Relaxed structures: P3121 AlAsO4(01-12) on P3221 SiO2(10-11)

1 cell of AlAsO4(01-12) on 2 of SiO2(10-11), with [2-1-10] along [1-210]; the film is strained by −1.7% and −3.1% in the plane and +1.7% along its normal. The learned potential PET-MAD placed the film on the substrate, for up to three pairs of terminations. DFT then relaxed up to 6 Å on each side of the interface, with the rest of the substrate held and the rest of the film rigid, and the same atoms of each slab alone.

The interface (18 Al, 18 As, 144 O and 36 Si atoms), relaxed in r2SCAN+rVV10:
216
Lattice="4.874 0 0 0 13.6808 0 0 0 53.76" pbc="T T F"
O 3.217 0.142 6.931
O 0.78 6.982 6.931
O 3.18 5.485 7.078
O 0.743 12.325 7.078
Si 2.142 6.693 7.542
Si 4.579 13.533 7.542
O 1.702 3.316 7.663
O 4.139 10.157 7.663
Si 2.88 4.304 8.121
Si 0.443 11.144 8.121
O 0.51 1.047 8.276
O 2.947 7.887 8.276
Si 0.67 2.579 8.669
O 4.133 3.442 8.686
Si 3.107 9.419 8.669
O 1.696 10.282 8.686
O 1.983 5.482 9.12
O 4.42 12.323 9.12
O 1.455 2.608 10.118
O 3.892 9.449 10.118
O 3.413 0.697 10.489
Si 1.172 5.924 10.51
O 0.976 7.538 10.489
Si 3.609 12.764 10.51
O 4.59 5.261 10.711
O 2.153 12.101 10.711
Si 2.519 1.904 11.128
Si 0.082 8.745 11.128
O 3.544 3.045 11.707
O 2.13 5.372 11.686
O 1.107 9.886 11.707
O 4.567 12.213 11.686
Si 3.569 4.657 11.834
Si 1.132 11.497 11.834
O 1.675 1.264 12.344
O 4.112 8.105 12.344
O 4.112 5.041 13.302
O 1.675 11.881 13.302
Si 1.132 1.648 13.812
Si 3.569 8.488 13.812
O 1.107 3.26 13.939
O 3.544 10.1 13.939
O 4.529 1.033 14.007
O 2.092 7.874 14.007
Si 0.173 4.455 14.484
Si 2.61 11.295 14.484
O 2.092 1.036 14.96
O 1.107 5.65 15.029
O 4.529 7.876 14.96
O 3.544 12.49 15.029
Si 3.569 0.421 15.155
Si 1.132 7.262 15.155
O 4.112 3.869 15.665
O 1.675 10.709 15.665
O 4.112 0.805 16.624
O 1.675 7.645 16.624
Si 3.569 4.253 17.134
Si 1.132 11.093 17.134
O 2.092 3.638 17.329
O 3.544 5.864 17.26
O 4.529 10.478 17.329
O 1.107 12.705 17.26
Si 0.173 0.219 17.805
Si 2.61 7.059 17.805
O 4.529 3.641 18.282
O 2.092 10.481 18.282
O 1.107 1.414 18.35
O 3.544 8.255 18.35
Si 1.132 3.026 18.477
Si 3.569 9.866 18.477
O 1.675 6.474 18.987
O 4.112 13.314 18.987
O 1.675 3.41 19.945
O 4.112 10.25 19.945
Si 1.157 6.848 20.47
Si 3.573 13.669 20.465
O 3.507 1.599 20.612
O 1.094 8.454 20.607
O 2.108 13.028 20.648
O 4.567 6.207 20.676
Si 2.594 2.815 21.133
Si 0.148 9.65 21.14
O 2.131 6.238 21.613
O 4.556 13.088 21.606
O 3.558 3.991 21.662
O 1.09 10.835 21.686
Si 3.598 5.597 21.812
Si 1.147 12.442 21.815
O 1.642 2.294 22.338
O 4.037 9.072 22.283
O 4.146 5.92 23.295
O 1.717 12.832 23.265
Si 1.189 2.688 23.831
Si 3.516 9.498 23.756
O 3.637 11.102 23.891
O 1.276 4.292 24.016
O 1.977 9.071 23.967
O 4.537 2.263 24.115
Si 0.325 5.523 24.443
Si 2.721 12.32 24.436
O 1.261 6.742 24.847
O 3.763 13.531 24.753
O 2.1 1.929 24.93
O 4.413 8.742 24.863
Si 3.612 1.398 25.102
Si 1.088 8.343 25.112
O 4.316 5.084 25.778
O 1.912 11.967 25.759
O 1.504 8.634 26.602
O 3.953 1.616 26.689
As 4.38 5.599 27.407
Al 1.958 12.373 27.418
O 1.2 2.93 27.62
O 3.717 7.085 27.59
O 1.297 0.276 27.737
O 3.754 9.806 27.678
Al 2.658 8.465 27.83
As 0.285 1.564 27.875
O 1.075 5.639 27.994
O 3.572 12.453 28.142
O 3.57 4.394 28.233
O 1.114 11.187 28.382
Al 1.882 4.192 28.591
As 4.344 11.031 28.62
O 4.338 1.622 29.323
O 1.909 8.414 29.414
O 4.088 10.68 30.242
O 1.722 3.79 30.279
Al 4.499 1.427 31.059
O 3.763 5.36 31.108
As 2.079 8.265 31.063
O 1.372 12.264 31.102
As 2.785 4.073 31.55
O 1.278 6.86 31.535
Al 0.36 10.904 31.539
O 1.264 1.239 31.633
O 3.673 8.12 31.559
O 3.65 13.658 31.56
O 3.798 2.787 31.878
O 1.428 9.567 31.872
Al 4.497 6.646 32.028
As 2.05 13.48 32.014
O 1.86 4.361 32.913
O 4.318 11.192 32.993
O 1.881 13.097 33.639
O 4.297 6.253 33.722
O 3.862 1.073 34.558
Al 2.069 3.984 34.614
O 1.429 7.814 34.593
As 4.524 10.837 34.625
O 1.252 2.48 35.015
O 3.719 9.413 34.987
Al 2.856 13.409 35.05
O 3.714 3.726 35.113
As 0.401 6.571 35.051
O 1.255 10.658 35.082
As 4.522 2.303 35.474
O 1.421 5.323 35.514
Al 2.075 9.158 35.489
O 3.857 12.061 35.544
O 4.297 6.892 36.38
O 1.881 0.042 36.46
O 4.318 1.948 37.106
O 1.86 8.784 37.19
O 1.425 3.604 38.025
Al 4.506 6.515 38.081
O 3.866 10.345 38.06
As 2.087 13.368 38.092
Al 0.419 2.259 38.517
O 3.689 5.011 38.482
As 2.838 9.102 38.519
O 1.282 11.944 38.455
O 3.692 13.189 38.55
O 1.277 6.257 38.58
As 2.085 4.834 38.942
O 1.42 0.911 39.012
O 3.858 7.854 38.981
Al 4.511 11.689 38.956
O 1.86 9.423 39.848
O 4.318 2.573 39.928
O 1.881 4.479 40.574
O 4.297 11.315 40.657
O 3.862 6.135 41.493
Al 2.069 9.046 41.549
O 1.429 12.876 41.528
As 4.524 2.218 41.56
O 3.612 0.853 41.834
O 1.237 7.544 41.907
O 3.75 8.84 41.918
Al 2.748 4.913 42.019
As 0.418 11.634 41.97
O 1.179 1.986 42.198
As 4.506 7.414 42.349
O 1.356 10.325 42.46
Al 2.076 0.424 42.596
O 3.821 3.5 42.602
O 1.611 5.282 43.29
O 4.502 12.143 43.333
O 4.126 7.041 43.937
O 1.929 13.386 44.198
Al 3.981 3.169 44.545
O 3.659 1.513 44.596
O 3.787 10.126 44.621
O 1.405 8.451 44.796
As 1.551 4.92 44.948
O 0.734 3.462 45.032
Al 0.006 11.524 44.974
O 3.133 4.497 45.331
Al 4.86 7.608 45.426
As 2.899 0.254 45.536
As 2.52 9.496 45.507
O 0.862 6.092 45.927
O 1.458 10.797 45.882
O 4.065 12.751 45.89
O 3.533 8.371 46.41
O 2.072 0.795 46.807

The strained slab of P3121 AlAsO4(01-12) alone (18 Al, 18 As and 72 O atoms), relaxed in r2SCAN+rVV10:
108
Lattice="4.874 0 0 0 13.6808 0 0 0 33.6" pbc="T T F"
O 3.535 7.168 6.962
O 3.789 0.643 7.068
O 0.904 2.759 7.425
O 4.324 9.822 7.497
O 0.959 5.486 7.647
O 1.548 11.59 7.727
As 4.264 5.982 7.942
Al 2.621 13.085 7.915
As 0.097 1.405 8.025
O 3.409 4.534 8.035
Al 1.738 4.065 8.329
Al 3.616 8.413 8.305
As 0.115 11.05 8.445
O 1.37 0.421 8.523
O 3.951 12.336 8.714
O 4.417 7.09 9.245
O 4.154 1.863 9.413
O 2.286 8.764 9.419
O 0.04 10.274 9.943
O 1.745 3.768 10.086
O 3.843 5.28 10.992
O 1.452 12.257 10.953
Al 4.504 1.482 11.078
As 2.248 8.347 11.072
As 2.788 4.048 11.392
O 1.408 6.919 11.373
O 1.297 1.26 11.524
Al 0.556 10.852 11.508
O 3.699 13.659 11.469
O 3.806 8.168 11.648
Al 4.607 6.616 11.833
O 3.755 2.782 11.914
As 2.087 13.502 11.869
O 1.636 9.591 12.012
O 1.857 4.348 12.743
O 4.315 11.179 12.823
O 1.878 13.084 13.469
O 4.294 6.24 13.553
O 3.859 1.06 14.389
Al 2.066 3.971 14.444
O 1.426 7.801 14.423
As 4.521 10.824 14.455
O 1.249 2.467 14.845
O 3.716 9.4 14.818
O 3.711 3.713 14.943
As 0.398 6.558 14.882
O 1.252 10.646 14.913
Al 2.853 13.396 14.88
As 4.519 2.29 15.305
O 1.418 5.31 15.344
Al 2.071 9.145 15.319
O 3.854 12.048 15.375
O 4.294 6.879 16.211
O 1.878 0.029 16.291
O 4.315 1.935 16.937
O 1.857 8.771 17.021
O 1.422 3.591 17.856
Al 4.503 6.502 17.912
O 3.863 10.332 17.891
As 2.084 13.355 17.923
Al 0.416 2.246 18.348
O 3.686 4.998 18.313
As 2.835 9.089 18.349
O 1.279 11.931 18.285
O 1.274 6.244 18.411
O 3.689 13.177 18.38
O 1.417 0.898 18.842
As 2.082 4.821 18.772
O 3.855 7.841 18.812
Al 4.508 11.676 18.787
O 1.857 9.41 19.678
O 4.315 2.56 19.758
O 1.878 4.466 20.404
O 4.294 11.302 20.488
O 3.859 6.122 21.323
As 4.521 2.205 21.39
Al 2.066 9.033 21.38
O 1.426 12.863 21.358
O 3.609 0.84 21.665
O 1.234 7.531 21.738
O 3.747 8.827 21.749
Al 2.745 4.9 21.85
As 0.415 11.621 21.8
O 1.176 1.973 22.028
As 4.503 7.401 22.179
O 1.353 10.312 22.291
Al 2.074 0.411 22.427
O 3.818 3.487 22.433
O 1.609 5.269 23.12
O 4.499 12.13 23.164
O 4.123 7.028 23.767
O 1.926 13.373 24.029
O 3.656 1.5 24.426
Al 3.978 3.156 24.376
O 3.784 10.113 24.452
O 1.402 8.438 24.627
As 1.548 4.907 24.779
Al 0.003 11.511 24.804
O 0.731 3.449 24.862
O 3.13 4.484 25.161
Al 4.857 7.595 25.257
As 2.517 9.483 25.337
As 2.896 0.241 25.367
O 1.455 10.784 25.713
O 4.062 12.738 25.72
O 0.859 6.079 25.757
O 3.53 8.358 26.241
O 2.069 0.782 26.638

The interface (18 Al, 18 As, 144 O and 36 Si atoms), relaxed in r2SCAN+rVV10:
216
Lattice="4.874 0 0 0 13.6808 0 0 0 56" pbc="T T F"
O 4.256 2.595 7.532
O 1.819 9.435 7.532
Si 3.633 3.105 8.825
Si 1.196 9.945 8.825
O 3.651 4.836 9.024
O 1.214 11.677 9.024
O 2.072 2.795 9.213
O 4.509 9.635 9.213
Si 3.029 5.871 9.987
Si 0.592 12.712 9.987
O 1.151 0.482 10.083
O 3.588 7.322 10.083
O 4.458 2.668 10.221
O 2.021 9.509 10.221
Si 1.095 2.146 10.274
Si 3.532 8.986 10.274
O 1.733 5.514 10.83
O 4.17 12.354 10.83
O 1.631 2.411 11.781
O 4.068 9.251 11.781
Si 1.123 5.906 12.304
Si 3.56 12.747 12.304
O 3.544 0.659 12.407
O 4.487 5.304 12.399
O 1.107 7.499 12.407
O 2.05 12.145 12.399
Si 2.595 1.862 12.933
Si 0.158 8.702 12.933
O 2.075 5.252 13.419
O 4.512 12.092 13.419
O 3.544 3.045 13.478
O 1.107 9.886 13.478
Si 3.569 4.657 13.605
Si 1.132 11.497 13.605
O 1.675 1.264 14.115
O 4.112 8.105 14.115
O 4.112 5.041 15.073
O 1.675 11.881 15.073
Si 1.132 1.648 15.583
Si 3.569 8.488 15.583
O 1.107 3.26 15.71
O 3.544 10.1 15.71
O 4.529 1.033 15.778
O 2.092 7.874 15.778
Si 0.173 4.455 16.255
Si 2.61 11.295 16.255
O 2.092 1.036 16.731
O 4.529 7.876 16.731
O 1.107 5.65 16.8
O 3.544 12.49 16.8
Si 3.569 0.421 16.926
Si 1.132 7.262 16.926
O 4.112 3.869 17.436
O 1.675 10.709 17.436
O 4.112 0.805 18.395
O 1.675 7.645 18.395
Si 3.569 4.253 18.905
Si 1.132 11.093 18.905
O 3.544 5.864 19.031
O 1.107 12.705 19.031
O 2.092 3.638 19.1
O 4.529 10.478 19.1
Si 0.173 0.219 19.576
Si 2.61 7.059 19.576
O 1.107 1.414 20.121
O 4.529 3.641 20.053
O 3.544 8.255 20.121
O 2.092 10.481 20.053
Si 1.132 3.026 20.248
Si 3.569 9.866 20.248
O 1.675 6.474 20.758
O 4.112 13.314 20.758
O 1.675 3.41 21.716
O 4.112 10.25 21.716
Si 3.669 0.034 22.269
O 3.623 1.647 22.309
Si 1.192 6.849 22.26
O 1.137 8.463 22.346
O 4.6 6.276 22.587
O 2.209 13.164 22.653
Si 0.246 9.703 22.849
Si 2.665 2.827 22.852
O 1.257 10.86 23.307
O 3.619 4.003 23.378
O 2.164 6.239 23.394
O 4.636 13.071 23.394
Si 3.614 5.584 23.665
Si 1.209 12.427 23.673
O 1.681 2.3 23.996
O 4.164 9.309 24.076
O 4 5.787 25.218
O 4.395 1.756 25.258
O 2.039 8.628 25.331
O 1.526 12.529 25.267
Si 0.989 2.42 25.436
Si 3.492 9.317 25.517
O 0.844 3.928 25.965
O 3.277 10.767 26.185
O 1.964 1.595 26.434
Si 0.09 5.271 26.437
Si 3.537 1.225 26.524
O 1.27 6.39 26.522
Si 1.142 7.973 26.492
O 4.488 8.483 26.49
Si 2.539 12.163 26.477
O 3.669 13.286 26.572
O 4.225 1.836 27.807
O 1.872 8.551 27.839
O 4.266 5.232 27.866
O 1.836 12.144 27.976
O 0.034 10.706 29.239
O 2.399 3.838 29.313
Al 4.218 1.272 29.404
Al 3.508 5.19 29.402
As 1.764 8.017 29.444
As 0.972 12.072 29.436
O 4.808 13.339 29.618
O 2.389 6.526 29.696
O 0.157 8.004 29.903
O 2.576 1.208 30.031
O 2.554 9.282 30.193
O 0.2 2.518 30.264
Al 4.266 9.525 30.336
As 1.854 2.691 30.38
O 1.95 11.997 30.801
O 4.403 5.179 30.941
O 2.195 3.125 31.959
O 4.56 9.987 31.979
As 4.216 5.448 32.586
Al 1.793 12.28 32.566
O 0.016 1.476 32.784
O 2.495 8.377 32.791
O 0.157 6.857 33.03
O 2.652 0.034 33.107
O 2.631 5.626 33.097
Al 1.016 2.839 33.215
As 3.471 9.661 33.217
O 0.171 12.493 33.192
O 4.848 4.197 33.496
O 2.473 10.968 33.495
As 4.23 0.215 33.642
Al 1.778 7.049 33.652
O 1.931 2.465 34.64
O 4.389 9.296 34.56
O 4.369 0.559 35.287
O 1.952 7.404 35.37
O 4.82 5.842 36.241
O 2.387 12.583 36.206
As 1.726 2.82 36.273
Al 4.18 9.673 36.262
O 2.531 4.244 36.635
Al 3.393 0.248 36.697
O 0.121 2.998 36.73
As 0.974 7.085 36.699
O 0.123 11.176 36.663
O 2.535 9.931 36.761
Al 4.175 4.498 37.136
As 1.727 11.354 37.122
O 2.392 1.595 37.192
O 4.828 8.333 37.161
O 1.952 6.765 38.028
O 4.368 13.615 38.108
O 4.389 4.872 38.838
O 1.931 11.709 38.754
As 4.163 0.289 39.74
O 2.383 3.311 39.708
Al 1.743 7.142 39.729
O 4.824 10.052 39.673
O 0.094 1.713 40.103
O 2.56 8.645 40.13
O 2.558 0.467 40.197
As 3.411 4.554 40.167
O 0.098 7.4 40.228
Al 0.956 11.398 40.165
Al 1.738 1.967 40.604
O 2.391 5.802 40.629
As 4.164 8.822 40.59
O 4.829 12.745 40.659
O 4.389 4.234 41.495
O 1.931 11.084 41.575
O 4.369 9.178 42.222
O 1.952 2.341 42.305
O 2.387 7.521 43.141
O 4.82 0.78 43.176
Al 4.18 4.611 43.197
As 1.726 11.438 43.208
O 2.637 12.804 43.482
As 0.957 2.022 43.618
O 2.499 4.816 43.566
O 0.138 6.113 43.555
Al 3.501 8.743 43.667
O 0.196 11.67 43.846
As 1.744 6.242 43.997
O 0.019 3.331 44.108
Al 4.173 13.232 44.244
O 2.429 10.156 44.25
O 4.638 8.374 44.938
O 1.747 1.514 44.981
O 2.124 6.615 45.585
O 4.321 0.27 45.846
Al 2.268 10.487 46.193
O 2.59 12.144 46.243
O 2.462 3.531 46.269
O 4.845 5.205 46.444
Al 1.369 2.133 46.622
As 4.698 8.736 46.596
O 0.641 10.194 46.68
O 3.116 9.159 46.979
Al 1.389 6.048 47.074
As 3.729 4.161 47.154
As 3.35 13.402 47.184
O 2.184 0.905 47.537
O 4.791 2.859 47.53
O 0.514 7.565 47.574
O 2.716 5.285 48.058
O 4.177 12.861 48.455
